Relaxed structures: amorphous SiO2/HfO2 with an oxide layer of 75% Pb and 25% Nb

Each slab has the added oxide between SiO2 below and HfO2 above. Learned potentials melted, quenched and relaxed it. DFT then relaxed only its middle, for up to 12 steps.

A slab (Hf24Nb2O107Pb6Si24), relaxed in r2SCAN:
163
Lattice="10.5 0 0 0 10.5 0 0 0 30" pbc="T T F"
O 7.549 8.555 5.359
O 9.002 6.321 5.54
O 10.416 8.448 5.495
O 5.518 10.246 5.703
O 6.22 2.295 5.89
Si 8.935 7.883 5.9
O 3.552 1.296 6
O 8.865 1.651 6.083
O 2.268 9.375 6.112
O 0.997 1.225 6.229
O 2.024 6.709 6.152
O 8.237 4.099 6.35
O 0.493 4.634 6.298
Si 5.123 1.172 6.38
Si 1.264 8.144 6.399
Si 6.49 9.203 6.438
Si 2.34 0.419 6.634
Si 7.66 2.62 6.602
Si 9.44 5.14 6.568
Si 1.809 5.321 7.019
Si 10.136 1.412 7.053
O 3.163 4.462 7.321
O 5.609 8.139 7.293
O 8.773 8.165 7.508
O 7.305 10.165 7.486
O 9.89 0.076 7.932
O 0.75 8.021 7.948
O 5.156 1.197 8.018
O 9.471 5.821 8.046
O 10.246 2.674 8.082
O 2.434 0.303 8.244
O 7.465 2.416 8.206
Si 8.641 9.618 8.21
O 1.423 5.681 8.572
O 5.323 3.706 8.718
Si 4.047 4.688 8.713
O 4.529 6.225 8.724
Si 0.167 6.698 8.744
Si 5.025 7.752 8.769
Si 6.013 2.256 8.915
O 3.753 8.69 9.185
Si 2.858 9.979 9.576
Si 10.253 2.889 9.712
O 6.254 7.826 9.838
O 8.363 9.457 9.784
O 3.346 4.42 10.121
O 1.302 2.805 10.207
O 9.669 4.315 10.272
O 10.325 6.861 10.283
O 3.82 0.43 10.445
O 5.984 1.842 10.48
O 9.402 1.753 10.478
O 1.589 9.526 10.491
Si 7.213 8.798 10.718
Si 2.217 3.818 11.088
Si 10.278 5.498 11.212
Si 5.181 0.649 11.262
O 6.188 9.889 11.334
O 1.276 5.051 11.637
O 7.997 8.107 11.936
Si 9.542 1.505 12.086
Si 1.101 9.598 12.056
O 0.152 0.361 12.3
O 2.943 3.184 12.362
O 9.438 6.001 12.49
O 0.192 8.335 12.533
O 4.695 0.93 12.781
O 8.151 1.31 12.875
O 10.086 2.828 12.896
Pb 5.135 4.278 12.925
Si 9.255 7.599 12.887
O 2.45 9.805 12.935
Si 3.664 0.032 13.757
O 6.914 3.708 14.148
Nb 8.552 2.862 14.323
Pb 1.763 3.391 14.307
O 8.795 7.77 14.399
Pb 6.767 9.741 14.425
O 4.587 9.472 14.554
O 3.9 4.566 14.728
O 3.039 1.119 14.823
O 9.584 4.192 15.177
O 8.59 1.602 15.644
Pb 8.455 5.893 16.155
Pb 9.258 10.049 16.359
Nb 4.058 4.788 16.63
Hf 3.634 1.456 16.731
O 5.16 2.846 16.741
O 2.624 3.12 16.737
O 7.035 9.919 16.733
O 5.632 5.785 16.849
O 2.579 5.806 17.057
Pb 0.475 2.964 17.735
O 2.326 0.641 18.039
O 9.842 5.287 18.05
O 10.047 0.467 18.307
O 4.879 0.817 18.315
O 7.549 7.796 18.392
O 2.34 8.118 18.441
O 10.326 8.061 18.426
O 5.074 8.034 18.514
Hf 6.008 2.755 18.618
Hf 1.195 6.361 18.624
Hf 6.373 9.632 18.648
O 4.484 4.411 18.659
O 7.309 4.292 18.777
O 7.38 1.346 18.922
Hf 6.241 6.263 18.863
Hf 1.141 9.671 18.89
O 1.451 4.386 19.107
Hf 9.077 4.706 19.883
Hf 8.987 0.853 19.984
Hf 8.944 7.925 19.953
Hf 3.718 7.996 20.013
Hf 3.664 0.892 20.06
O 7.809 9.635 20.093
O 9.732 2.765 20.209
Hf 3.179 4.289 20.171
O 2.549 6.295 20.183
O 2.483 2.433 20.282
O 7.798 6.233 20.291
O 5.117 2.595 20.429
O 10.357 6.287 20.429
O 2.507 9.751 20.373
O 5.098 6.349 20.49
O 10.332 9.709 20.502
O 5.094 9.755 20.451
O 3.923 0.975 22.126
O 9.174 0.973 22.117
O 3.918 4.478 22.128
O 9.171 4.481 22.118
O 3.92 7.975 22.127
O 9.171 7.974 22.117
O 1.201 0.97 22.317
O 6.448 0.972 22.318
O 1.198 4.47 22.32
O 6.445 4.474 22.323
O 1.198 7.97 22.322
O 6.447 7.972 22.323
Hf 0.088 2.719 22.602
Hf 5.335 2.722 22.611
Hf 0.085 6.22 22.605
Hf 5.333 6.224 22.613
Hf 0.088 9.719 22.602
Hf 5.336 9.723 22.611
Hf 2.671 0.969 23.709
Hf 7.924 0.971 23.703
Hf 2.669 4.469 23.712
Hf 7.923 4.473 23.705
Hf 2.67 7.969 23.712
Hf 7.924 7.971 23.706
O 1.524 2.718 24.133
O 3.966 2.723 24.083
O 6.779 2.722 24.133
O 9.218 2.725 24.072
O 1.523 6.217 24.135
O 3.964 6.224 24.086
O 6.776 6.223 24.136
O 9.217 6.225 24.079
O 1.524 9.721 24.133
O 3.966 9.722 24.083
O 6.778 9.724 24.134
O 9.218 9.721 24.074

A slab (Hf24Nb2O107Pb6Si24), relaxed in r2SCAN:
163
Lattice="10.5 0 0 0 10.5 0 0 0 30" pbc="T T F"
O 5.884 4.93 5.396
O 6.747 2.186 5.482
O 7.482 9.965 5.548
O 4.007 6.961 5.681
O 6.456 7.503 5.694
O 4.28 2.982 5.845
O 2.08 8.963 5.888
O 2.395 1.121 5.964
O 1.711 3.65 6.048
O 1.597 6.34 6.018
Si 5.82 3.424 6.052
Si 5.43 6.338 6.123
Si 7.099 0.85 6.348
Si 2.645 7.499 6.37
O 8.898 7.745 6.407
Si 7.484 8.54 6.36
Si 2.865 2.581 6.485
O 9.919 5.189 6.467
Si 1.023 4.974 6.659
Si 1.762 10.338 6.719
O 0.201 0.15 7.048
O 5.765 0.5 7.248
Si 9.241 6.435 7.297
O 8.332 1.097 7.368
O 6.34 3.605 7.593
O 5.428 6.012 7.739
O 7.07 8.876 7.908
O 7.943 5.783 7.988
O 2.886 7.628 7.974
O 3.097 2.569 8.084
Si 9.657 0.679 8.179
O 2.472 10.2 8.162
O 1.308 4.886 8.261
Si 6.574 5.019 8.375
O 10.321 6.966 8.418
Si 6.027 9.979 8.499
Si 3.154 8.936 8.896
O 10.076 2.051 8.973
O 4.735 9.194 9.027
O 9.425 10.03 9.316
Si 0.607 5.837 9.395
O 6.622 0.267 9.725
Si 3.218 2.657 9.665
O 6.596 4.843 9.988
O 4.427 3.646 10.052
O 9.895 5.066 10.138
Si 0.414 2.266 10.349
O 1.793 3.138 10.263
O 2.356 8.908 10.308
O 3.708 1.261 10.37
O 0.991 0.789 10.583
O 1.7 6.161 10.571
Si 9.127 9.501 10.827
Si 5.804 3.725 10.898
O 8.474 8.067 10.899
O 6.683 2.39 11.11
Si 6.761 0.775 11.232
Si 1.538 9.944 11.25
O 9.989 2.911 11.507
O 8.197 0.13 11.658
Si 9.713 4.535 11.68
O 0.074 9.339 11.724
Pb 7.049 6.691 11.826
Si 3.883 0.915 11.95
O 5.426 0.304 12.114
Si 1.83 5.838 12.216
O 5.446 4.314 12.348
O 8.293 4.96 12.256
O 2.624 10.465 12.352
O 0.389 5.181 12.595
O 2.944 4.712 12.678
O 3.869 2.226 12.895
O 2.134 7.178 13.019
Si 4.154 3.813 13.276
O 4.104 9.091 13.986
Pb 9.526 8.925 14.07
O 7.151 0.347 14.415
O 4.639 3.927 14.793
Hf 2.663 8.037 14.815
Hf 5.284 10.362 14.88
O 9.834 0.63 14.994
Pb 5.56 6.26 15.088
O 0.718 8.415 15.182
O 3.512 6.562 15.739
Nb 8.238 0.756 15.892
O 4.851 1.226 16.225
O 5.701 9.149 16.311
O 2.887 9.31 16.577
O 6.146 5.099 16.724
O 7.619 2.323 16.758
Hf 5.512 3.241 16.853
O 8.341 9.716 16.878
Pb 0.653 9.951 17.078
Hf 4.393 9.787 17.701
O 3.795 3.46 17.893
Pb 8.675 6.211 17.945
Pb 2.867 5.902 18.327
O 10.122 8.359 18.544
O 9.409 0.787 18.739
O 6.361 3.464 18.713
O 9.238 4.07 18.682
O 1.552 1.112 18.755
O 6.833 0.61 18.876
O 7.213 7.757 18.936
O 1.594 4.04 19.043
O 4.088 0.773 19.058
Hf 8.203 2.44 19.088
O 4.416 8.403 19.053
Hf 8.21 9.532 19.079
Nb 2.756 2.451 19.282
O 4.503 5.824 19.823
O 9.541 6.17 20.081
Hf 0.056 4.402 20.325
Hf 5.753 7.556 20.286
Hf 0.246 0.732 20.397
Hf 5.582 0.911 20.417
Hf 5.588 4.272 20.401
Hf 0.245 7.83 20.439
O 9.599 2.516 20.617
O 4.257 2.692 20.573
O 9.366 9.537 20.709
O 1.449 6.116 20.815
O 1.462 9.502 20.818
O 6.507 9.501 20.818
O 1.652 2.34 20.921
O 6.897 2.444 20.87
O 6.788 5.86 20.903
O 0.35 0.747 22.515
O 5.602 0.744 22.517
O 0.346 4.234 22.525
O 5.597 4.234 22.519
O 0.349 7.733 22.515
O 5.6 7.735 22.512
O 2.875 0.737 22.706
O 8.125 0.741 22.713
O 2.871 4.233 22.719
O 8.122 4.238 22.722
O 2.871 7.731 22.703
O 8.122 7.739 22.71
Hf 1.755 2.485 23.005
Hf 7.007 2.488 23.007
Hf 1.754 5.982 23.004
Hf 7.007 5.987 23.002
Hf 1.759 9.485 22.992
Hf 7.01 9.489 23
Hf 4.341 0.734 24.096
Hf 9.594 0.738 24.1
Hf 4.342 4.232 24.102
Hf 9.591 4.237 24.108
Hf 4.34 7.732 24.092
Hf 9.591 7.737 24.097
O 0.383 2.484 24.479
O 3.191 2.48 24.531
O 5.631 2.486 24.476
O 8.443 2.487 24.536
O 0.381 5.989 24.476
O 3.192 5.987 24.528
O 5.63 5.986 24.468
O 8.441 5.992 24.53
O 0.383 9.489 24.459
O 3.192 9.482 24.517
O 5.63 9.485 24.464
O 8.444 9.488 24.528

A slab (Hf24Nb2O107Pb6Si24), relaxed in r2SCAN:
163
Lattice="10.5 0 0 0 10.5 0 0 0 30" pbc="T T F"
O 0.84 8.941 5.354
O 9.098 7.178 5.596
O 3.725 9.862 5.617
O 5.346 7.885 5.673
O 6.382 10.398 5.808
O 1.665 0.791 5.921
O 8.989 4.465 5.859
O 8.192 1.866 6.014
O 4.191 5.452 6.049
O 2.261 3.598 6.085
O 6.791 5.821 6.074
Si 9.937 8.491 6.133
Si 2.143 9.735 6.058
Si 5.168 9.394 6.241
O 8.937 9.77 6.223
Si 8.383 5.905 6.343
Si 7.77 0.373 6.522
Si 5.375 6.476 6.472
Si 1.586 2.216 6.683
Si 9.028 3.075 6.71
O 0.037 2.566 6.889
Si 2.922 4.879 6.877
O 1.899 6.135 7.116
O 2.336 8.826 7.419
O 10.449 7.977 7.588
Si 1.474 7.513 7.896
O 5.347 9.317 7.869
O 8.534 5.994 7.968
O 7.542 0.557 8.117
O 2.355 1.893 8.069
O 5.153 6.781 8.069
O 8.458 3.424 8.208
O 3.437 4.273 8.308
Si 5.214 8.133 8.984
Si 2.932 2.97 9.123
Si 8.52 4.809 9.079
O 1.536 7.216 9.48
Si 7.396 0.705 9.734
O 3.892 8.301 9.846
O 4.212 2.297 9.859
O 9.874 4.905 9.939
O 6.47 8.068 10.024
O 5.865 0.229 10.078
O 7.251 4.975 10.056
O 1.835 3.236 10.275
O 8.575 10.292 10.325
O 7.466 2.065 10.688
Si 4.678 1.077 10.802
O 0.196 9.022 10.811
O 0.179 1.259 10.964
Si 1.111 7.717 10.957
O 3.467 0.048 11.128
Si 3.67 8.955 11.302
Si 9.894 10.364 11.261
Si 1.07 2.501 11.534
Si 10.089 5.116 11.529
Si 7.16 5.17 11.663
O 0.526 6.422 11.748
Si 6.421 7.992 11.652
O 2.386 8.176 11.874
O 6.223 6.421 12.037
O 0.18 3.754 12.147
O 5.299 1.657 12.184
Si 6.835 2.287 12.218
O 8.658 5.4 12.229
O 5.023 8.693 12.167
O 6.457 3.891 12.327
O 7.699 8.552 12.4
O 2.044 2.057 12.71
O 9.585 10.281 12.842
Pb 3.784 3.971 13.144
O 7.632 1.832 13.478
Si 8.698 9.109 13.621
O 9.714 7.988 14.105
O 4.244 5.621 14.559
Pb 0.936 6.962 14.85
Pb 5.034 7.674 14.758
O 7.773 9.683 14.787
Pb 1.259 1.667 14.898
O 2.819 8.378 14.986
O 3.183 2.914 15.103
Pb 7.79 1.137 15.656
O 2.704 0.408 16.325
Pb 3.283 5.199 16.515
Hf 4.117 1.88 16.627
O 5.633 0.699 16.874
Hf 2.801 8.931 16.895
O 4.45 7.585 17.008
O 4.979 3.733 17.084
O 0.363 3.878 17.091
O 1.147 7.74 17.067
O 10.191 0.818 17.166
O 3.797 1.843 18.576
O 6.752 5.816 18.745
O 9.611 5.871 18.715
O 4.131 9.374 18.658
O 1.63 9.539 18.713
Nb 0.201 0.428 18.796
Nb 0.333 4.204 18.808
O 1.605 5.703 18.836
O 4.259 5.759 18.813
O 6.696 9.234 18.818
O 9.608 9.176 18.814
O 6.561 2.279 18.92
Hf 5.358 7.543 18.939
O 1.069 2.251 19.036
Hf 5.525 4.142 18.99
Hf 0.281 7.511 19.001
Hf 5.481 0.448 19.052
O 9.198 3.768 19.887
O 9.216 0.763 20.032
Hf 8.131 5.811 20.225
Hf 2.721 2.201 20.322
Hf 8.117 9.198 20.262
Hf 7.923 2.286 20.375
O 4.023 3.861 20.368
Hf 2.93 5.713 20.357
Hf 2.899 9.364 20.37
O 4.026 7.579 20.475
O 4.086 0.529 20.63
O 9.26 7.489 20.558
O 6.761 7.498 20.715
O 1.5 7.575 20.68
O 1.495 0.464 20.809
O 6.787 0.461 20.77
O 1.517 4.05 20.767
O 6.798 4.097 20.782
O 2.66 2.264 22.438
O 7.909 2.275 22.429
O 2.662 5.77 22.436
O 7.912 5.761 22.429
O 2.658 9.266 22.437
O 7.906 9.263 22.429
O 0.134 2.268 22.624
O 5.382 2.268 22.624
O 0.137 5.769 22.629
O 5.385 5.767 22.622
O 0.132 9.268 22.623
O 5.381 9.268 22.625
Hf 1.252 0.518 22.92
Hf 6.498 0.518 22.912
Hf 1.254 4.018 22.92
Hf 6.505 4.017 22.915
Hf 1.254 7.519 22.922
Hf 6.501 7.518 22.912
Hf 3.92 2.266 24.02
Hf 9.167 2.267 24.013
Hf 3.922 5.766 24.018
Hf 9.166 5.765 24.015
Hf 3.917 9.266 24.02
Hf 9.165 9.266 24.012
O 2.626 0.516 24.391
O 5.068 0.517 24.444
O 7.875 0.519 24.378
O 10.315 0.517 24.441
O 2.631 4.019 24.39
O 5.072 4.016 24.442
O 7.878 4.019 24.39
O 10.319 4.015 24.444
O 2.628 7.519 24.393
O 5.071 7.516 24.441
O 7.876 7.515 24.381
O 10.317 7.519 24.445

A slab (Hf24Nb2O107Pb6Si24), relaxed in r2SCAN:
163
Lattice="10.5 0 0 0 10.5 0 0 0 30" pbc="T T F"
O 9.739 0.756 5.354
O 1.187 9.284 5.483
O 9.006 8.667 5.681
O 8.738 3.546 5.78
O 8.251 6.157 5.765
Si 10.173 9.781 5.94
O 2.245 6.961 6.14
O 3.973 8.956 6.083
O 6.047 0.08 6.199
Si 9.345 2.083 6.264
O 5.645 2.652 6.29
O 3.972 4.904 6.289
O 6.487 8.022 6.352
Si 2.411 8.58 6.355
Si 8.047 7.609 6.479
Si 8.325 4.835 6.702
O 3.032 2.526 6.808
Si 5.438 9.182 6.758
O 0.265 2.458 6.93
Si 4.377 3.445 6.922
Si 6.451 1.424 7.002
O 8.058 1.578 7.125
Si 2.793 5.747 7.069
O 1.712 4.614 7.54
O 6.914 4.845 7.549
Si 1.647 2.975 7.563
O 10.213 9.863 7.561
O 9.506 5.06 7.815
O 2.159 9.079 7.891
O 8.411 7.379 8.087
O 3.34 6.514 8.381
O 5.422 9.258 8.401
O 5.941 1.275 8.535
O 4.755 3.789 8.482
O 0.404 7.352 8.484
Si 0.667 8.96 8.505
Si 9.608 6.411 8.713
Si 6.05 4.673 8.93
O 1.731 2.239 8.992
Si 5.887 10.408 9.39
O 0.902 10.204 9.697
O 5.396 5.892 9.776
Si 3.743 6.014 9.904
O 7.337 9.91 9.932
O 6.988 3.843 10.044
Si 1.218 1.248 10.164
O 9.403 6.157 10.256
O 3.079 4.625 10.505
O 4.882 0.144 10.623
O 10.369 1.796 10.901
O 3.388 7.253 10.871
O 2.406 1.809 11.226
O 7.637 1.475 11.373
Si 7.372 3.057 11.435
Si 7.758 10.365 11.424
Si 2.564 3.454 11.572
O 1.325 8.731 11.673
O 9.218 9.767 11.732
O 8.835 3.65 11.977
O 1.04 3.883 11.999
Pb 8.197 6.149 11.997
Si 2.768 8.089 12.104
Si 10.296 2.815 12.196
Si 5.002 10.333 12.214
O 6.569 9.818 12.431
O 6.21 3.332 12.515
Si 10.41 8.944 12.459
O 3.858 9.232 12.56
O 3.592 3.475 12.824
O 9.81 7.486 12.881
O 4.783 1.146 13.105
Si 4.95 2.764 13.429
O 2.473 7.17 13.389
O 10.388 2.08 13.608
O 0.269 9.535 13.919
O 5.176 6.272 14.277
Pb 1.46 0.776 14.645
Hf 10.415 7.508 14.92
O 5.125 2.988 14.978
Nb 3.631 6.788 14.951
O 10.14 5.605 15.102
O 1.543 7.815 15.909
Pb 0.99 4.12 15.987
O 4.181 8.154 16.027
O 9.088 8.454 16.015
O 2.757 5.557 16.16
Pb 6.412 7.885 16.379
O 0.74 0.296 16.872
Pb 5.15 1.791 16.942
Pb 7.909 4.696 17.138
O 6.004 5.782 17.117
Hf 9.581 9.797 17.39
Hf 1.942 6.95 17.684
O 7.789 0.008 17.888
O 0.597 5.36 17.866
O 6.634 3.108 18.05
O 0.251 8.31 18.201
O 3.854 3.535 18.412
O 2.953 8.707 18.449
O 3.395 1.019 18.572
O 3.634 6.359 18.631
Hf 1.857 10.358 18.747
O 10.467 2.883 18.797
Hf 5.127 5.062 18.804
O 6.962 8.15 18.758
O 10.317 10.473 19.345
O 7.216 5.088 19.419
Hf 7.011 10.159 19.706
Hf 0.265 4.944 19.786
O 5.8 1.282 19.852
O 1.446 6.667 19.939
Hf 3.48 2.443 20.018
Hf 7.072 2.9 20.058
O 9.348 6.456 20.124
Hf 3.729 7.801 20.136
Hf 0.002 8.176 20.19
O 8.374 1.242 20.283
O 1.666 1.303 20.34
Nb 10.267 1.841 20.253
Hf 7.294 6.97 20.276
O 5.305 6.464 20.405
O 5.223 3.718 20.615
O 1.807 3.888 20.624
O 1.842 9.112 20.643
O 5.27 9.132 20.595
O 9.069 3.687 20.662
O 8.567 8.94 20.655
O 0.028 2.549 22.273
O 3.553 2.549 22.275
O 7.041 2.547 22.278
O 0.043 7.799 22.271
O 3.562 7.801 22.268
O 7.052 7.798 22.273
O 0.045 5.074 22.471
O 3.55 5.076 22.471
O 7.046 5.077 22.477
O 0.043 10.327 22.464
O 3.548 10.328 22.462
O 7.046 10.328 22.471
Hf 1.797 9.218 22.748
Hf 1.795 3.968 22.755
Hf 5.298 3.963 22.764
Hf 8.792 3.962 22.761
Hf 5.299 9.213 22.752
Hf 8.794 9.213 22.754
Hf 0.04 1.3 23.856
Hf 3.545 1.299 23.856
Hf 7.042 1.3 23.863
Hf 0.049 6.552 23.857
Hf 3.553 6.554 23.856
Hf 7.051 6.554 23.863
O 1.787 2.598 24.223
O 5.292 2.596 24.241
O 8.786 2.597 24.239
O 5.303 7.85 24.231
O 8.799 7.849 24.234
O 1.803 7.852 24.22
O 1.793 0.159 24.274
O 5.29 0.153 24.279
O 8.795 0.154 24.281
O 1.799 5.412 24.28
O 5.298 5.408 24.288
O 8.802 5.406 24.285

A slab (Hf24Nb2O107Pb6Si24), relaxed in r2SCAN:
163
Lattice="10.5 0 0 0 10.5 0 0 0 30" pbc="T T F"
O 8.508 2.124 5.484
O 2.84 7.321 5.534
O 8 7.351 5.494
O 0.157 7.94 5.451
O 0.565 1.267 5.638
O 2.162 9.77 5.648
O 5.884 2.443 5.723
O 5.411 6.386 5.699
O 9.048 9.944 5.849
O 3.276 1.653 5.854
O 7.429 4.682 5.852
Si 1.643 8.293 6.031
Si 9.534 1 6.117
Si 9.2 8.319 6.1
Si 7.337 3.072 6.157
Si 6.974 6.236 6.17
Si 1.981 0.748 6.263
Si 3.934 6.487 6.393
O 3.195 5.057 6.618
Si 4.66 1.943 6.673
O 4.979 0.571 7.489
O 1.437 8.235 7.628
O 9.583 1.3 7.72
O 9.196 7.953 7.703
O 7.467 2.858 7.765
O 4.41 3.12 7.762
O 7.012 6.582 7.771
O 4.149 7.168 7.835
O 1.915 0.639 7.909
Si 3.121 4.091 7.906
O 1.792 3.168 8.038
O 7.395 0.229 8.335
Si 8.22 1.629 8.523
Si 5.835 0.018 8.742
Si 8.152 7.243 8.732
Si 1.863 1.843 9
O 3.24 5.088 9.185
Si 1.354 7.796 9.185
Si 3.844 6.601 9.283
O 5.388 9.11 9.274
O 0.714 6.312 9.421
O 8.486 5.793 9.532
O 3.173 2.103 9.935
O 2.818 7.674 9.897
O 5.631 1.157 9.966
O 0.7 1.414 10.038
O 8.617 2.077 9.999
O 7.886 8.176 9.993
O 5.115 6.427 10.249
O 0.548 8.718 10.224
O 0.116 4.011 10.432
O 5.297 3.717 10.743
Si 4.61 2.163 10.752
Si 0.551 5.519 10.824
Si 9.401 3.071 10.985
Si 8.293 5.567 11.114
Pb 6.199 8.642 11.212
Si 5.426 5.214 11.32
Si 0.22 0.9 11.486
O 8.272 4.018 11.571
O 9.587 10.201 11.625
O 9.74 6.13 11.711
O 1.854 5.626 11.777
O 6.858 5.923 11.796
Si 0.309 9.105 11.77
O 1.39 10.393 12.105
O 10.029 2.17 12.176
O 4.359 1.742 12.263
O 4.432 5.45 12.555
O 0.268 8.081 12.963
Si 2.9 5.596 13.051
Pb 3.138 0.739 13.795
O 0.121 4.647 13.796
O 2.778 6.95 13.9
O 2.657 4.309 13.991
O 1.345 2.077 14.053
Nb 10.243 6.53 14.082
Si 1.245 3.627 14.463
O 8.564 6.533 14.558
Pb 9.391 0.932 14.985
Pb 6.002 5.653 15.412
O 6.171 3.408 15.556
O 9.671 9.297 15.558
O 0.697 6.76 15.679
O 4.469 8.601 15.844
Hf 2.83 7.445 15.861
O 0.914 3.732 16.037
O 7.34 0.678 16.141
O 2.089 9.342 16.29
O 4.353 1.066 16.458
O 3.728 5.732 16.504
Nb 6.038 1.921 16.591
Pb 7.245 8.73 16.835
O 0.213 0.981 16.967
Hf 0.238 9.488 17.15
Hf 3.854 9.805 17.393
O 6.245 6.287 17.612
Hf 0.658 2.813 17.748
Pb 10.097 6.114 17.804
O 3.482 7.848 18.109
O 0.948 7.79 18.229
O 6.267 2.481 18.317
Hf 4.444 6.065 18.305
O 9.076 9.059 18.346
O 5.669 9.551 18.321
O 9.369 2.913 18.542
O 1.08 4.689 18.64
O 2.213 2.318 18.892
O 2.461 10.1 19.109
O 4.337 4.277 19.205
Hf 2.209 8.104 19.855
O 2.869 6.209 20.024
Hf 5.482 2.793 20.116
O 7.924 0.555 20.167
O 4.838 0.923 20.16
Hf 2.323 4.307 20.191
O 0.093 0.595 20.266
Hf 9.104 2.18 20.318
Hf 9.162 9.46 20.318
Hf 5.733 9.677 20.36
Hf 2.058 1.138 20.461
O 0.413 8.38 20.825
O 7.407 8.529 20.816
O 4.077 8.587 20.784
O 0.635 3.001 20.871
O 7.358 3.099 20.85
O 3.548 2.833 20.982
O 2.159 4.512 22.5
O 5.656 4.519 22.498
O 9.157 4.513 22.495
O 2.159 9.76 22.499
O 5.657 9.768 22.496
O 9.154 9.764 22.497
O 2.156 1.983 22.692
O 5.656 1.991 22.69
O 9.157 1.986 22.692
O 2.156 7.233 22.693
O 5.656 7.241 22.697
O 9.157 7.236 22.687
Hf 0.408 3.1 22.982
Hf 3.906 3.103 22.981
Hf 7.407 3.104 22.979
Hf 0.407 8.349 22.979
Hf 3.905 8.352 22.983
Hf 7.407 8.354 22.98
Hf 2.156 0.514 24.083
Hf 5.656 0.517 24.08
Hf 9.155 0.515 24.081
Hf 2.156 5.763 24.085
Hf 5.656 5.767 24.084
Hf 9.156 5.766 24.079
O 0.406 1.661 24.511
O 3.906 1.663 24.508
O 7.405 1.664 24.505
O 0.406 4.47 24.453
O 3.908 4.471 24.456
O 7.407 4.472 24.453
O 0.404 6.912 24.508
O 3.904 6.913 24.512
O 7.409 6.914 24.506
O 0.405 9.72 24.45
O 3.908 9.721 24.457
O 7.407 9.722 24.454

A slab (Hf24Nb2O107Pb6Si24), relaxed in r2SCAN:
163
Lattice="10.5 0 0 0 10.5 0 0 0 30" pbc="T T F"
O 2.934 7.616 5.276
O 2.021 5.082 5.429
O 2.283 10.496 5.644
O 10.009 3.853 5.795
O 4.697 5.555 5.834
O 1.854 2.555 6.049
Si 3.159 6.142 5.96
O 7.084 4.106 6.05
Si 1.091 3.98 6.228
Si 2.674 8.983 6.158
O 6.705 0.15 6.408
Si 2.622 1.268 6.628
O 4.266 1.364 6.616
Si 8.585 3.684 6.641
O 9.384 10.019 6.605
Si 6.032 5.204 6.724
O 4.204 9.258 6.735
Si 5.177 0.056 7.015
O 8.49 2.088 6.985
O 6.965 6.523 6.978
O 1.292 8.655 6.989
Si 8.154 0.487 7.136
O 9.471 7.399 7.208
Si 10.236 8.835 7.401
O 2.877 6.383 7.547
O 1.141 4.42 7.794
O 8.774 4.814 7.822
Si 8.352 6.4 7.84
O 2.164 1.002 8.188
O 5.543 4.683 8.198
Si 2.068 5.465 8.61
O 5.476 10.496 8.578
O 8.065 0.122 8.714
O 10.206 9.215 8.981
O 8.028 6.991 9.305
O 3.337 4.516 9.522
Si 5.043 5.054 9.644
O 1.22 6.299 9.632
Si 1.417 0.915 9.692
Si 9.237 10.245 9.749
O 4.344 2.044 9.797
O 10.278 0.998 9.867
Si 5.465 0.854 9.998
O 4.958 6.522 10.257
O 1.85 2.352 10.374
O 1.944 10.083 10.433
O 6.79 1.708 10.492
Si 3.284 3.015 10.51
O 6.052 4.205 10.501
Si 8.323 7.685 10.753
O 8.428 9.323 10.819
Si 0.679 6.485 11.19
O 5.066 10.374 11.197
Si 6.969 3.131 11.304
O 9.711 7.115 11.266
O 8.488 3.64 11.364
O 0.502 4.957 11.716
O 7.124 7.201 11.703
Si 5.554 6.834 11.789
O 1.702 7.624 11.75
O 3.7 3.57 11.931
Si 1.673 9.301 11.904
Si 9.8 3.961 12.393
O 4.784 8.069 12.392
Si 4.586 9.659 12.593
O 0.356 9.787 12.596
O 6.159 3.091 12.735
O 5.294 5.56 12.715
O 2.982 9.794 12.748
O 10.374 2.568 12.839
Si 4.822 4.04 13.099
O 9.162 4.874 13.56
O 5.358 10.191 13.871
Pb 7.781 1.342 14.231
Pb 1.587 1.918 14.165
O 4.143 4.016 14.498
Pb 9.868 9.184 14.682
O 0.662 3.969 15.303
O 5.966 2.022 15.384
O 0.686 0.304 15.508
Nb 9.46 4.676 15.487
Pb 7.011 7.199 15.536
O 8.536 2.962 15.603
O 9.327 6.654 15.574
Hf 5.183 0.195 15.874
O 7.335 5.088 16.049
O 3.296 0.45 16.06
O 7.496 10.415 16.056
Pb 2.961 5.009 16.302
Hf 6.604 3.393 16.749
O 0.322 8.49 16.654
O 5.451 8.907 17.005
Hf 1.933 9.764 17.021
O 2.94 8.057 17.078
Pb 9.785 1.353 17.391
O 4.904 4.293 17.369
O 10.067 5.133 17.428
O 7.957 7.989 17.509
Hf 9.758 7.12 17.662
O 5.699 0.968 17.862
Hf 7.124 9.784 17.963
O 7.89 3.135 18.209
Hf 4.198 8.053 18.593
O 0.914 10.433 18.605
O 3.044 2.698 18.684
O 2.938 5.993 18.66
O 3.557 10.042 18.676
O 0.21 2.857 18.776
O 5.586 6.486 19.013
O 8.744 10.332 18.975
Nb 4.222 1.277 19.195
Hf 9.249 4.211 19.192
O 8.557 6.149 19.244
Hf 4.548 4.757 19.351
O 0.449 7.657 19.443
O 6.152 8.947 19.691
O 5.471 2.99 19.755
Hf 10.3 9.725 20.119
Hf 1.543 2.787 20.25
Hf 1.77 6.317 20.291
Hf 7.132 7.082 20.271
O 2.764 1.237 20.637
O 2.95 4.457 20.623
O 0.345 4.693 20.598
O 3.426 7.655 20.59
O 5.149 0.733 20.791
O 10.355 1.091 20.898
O 8.24 3.824 20.903
O 8.461 8.544 20.852
O 5.453 5.05 21.413
Hf 6.433 3.088 21.553
Hf 6.444 9.861 21.632
O 7.369 1.318 21.851
O 7.933 6.263 21.975
O 5.932 7.787 22.199
O 2.405 9.595 22.198
O 2.041 2.951 22.323
O 2.259 6.211 22.338
O 10.416 9.57 22.321
Hf 3.617 0.959 22.46
Hf 9.223 0.816 22.612
O 4.665 2.777 22.613
Hf 3.559 4.572 22.637
Hf 9.256 4.639 22.578
O 10.302 6.429 22.576
Hf 3.848 7.996 22.646
O 9.911 2.735 22.817
O 4.844 9.919 22.884
Hf 8.918 7.938 22.983
O 7.915 9.732 22.981
O 7.346 4.151 23.357
Hf 6.473 6.015 23.436
O 4.478 6.162 23.698
Hf 1.224 9.668 23.911
Hf 1.048 2.784 24.017
Hf 1.162 6.322 24.036
O 2.436 1 24.123
O 10.432 0.819 24.305
O 2.428 4.426 24.346
O 2.517 8.047 24.276
O 10.452 4.609 24.358
O 7.748 7.142 24.388
O 10.49 8.079 24.461
